Relaxed crystal structures

TmCuSb2 (P4/nmm), relaxed in r2SCAN:
{"group": "P4/nmm", "origin": 2, "cell": {"a": 4.231, "c": 9.926}, "sites": [["Tm", "2c", 0.25, 0.25, 0.2528], ["Cu", "2a", 0.75, 0.25, 0], ["Sb", "2b", 0.75, 0.25, 0.5], ["Sb", "2c", 0.25, 0.25, 0.8389]]}

K2CuSb (Cmcm), relaxed in r2SCANh:
{"group": "Cmcm", "cell": {"a": 10.535, "b": 7.905, "c": 6.246}, "sites": [["K", "8g", 0.1675, 0.3439, 0.25], ["Cu", "4a", 0, 0, 0], ["Sb", "4c", 0, 0.7531, 0.25]]}

Y2CuTe (Cmcm), relaxed in r2SCAN:
{"group": "Cmcm", "cell": {"a": 4.09, "b": 22.824, "c": 4.384}, "sites": [["Y", "4c", 0, 0.0579, 0.25], ["Y", "4c", 0, 0.3382, 0.25], ["Cu", "4c", 0, 0.4667, 0.25], ["Te", "4c", 0, 0.1946, 0.25]]}

KCuTe2 (P4/nmm), relaxed in r2SCAN:
{"group": "P4/nmm", "origin": 2, "cell": {"a": 4.333, "c": 12.496}, "sites": [["K", "2c", 0.25, 0.25, 0.2621], ["Cu", "2a", 0.75, 0.25, 0], ["Te", "2b", 0.75, 0.25, 0.5], ["Te", "2c", 0.25, 0.25, 0.878]]}

KCuTe2 (P21/c), relaxed in r2SCAN:
{"group": "P2_1/c", "cell": {"a": 6.021, "b": 6.023, "c": 14.98, "beta": 102.67}, "sites": [["K", "4e", 0.1954, 0.7748, 0.4431], ["Cu", "4e", 0.749, 0.6157, 0.2501], ["Te", "4e", 0.9647, 0.2817, 0.3385], ["Te", "4e", 0.6316, 0.9487, 0.3386]]}
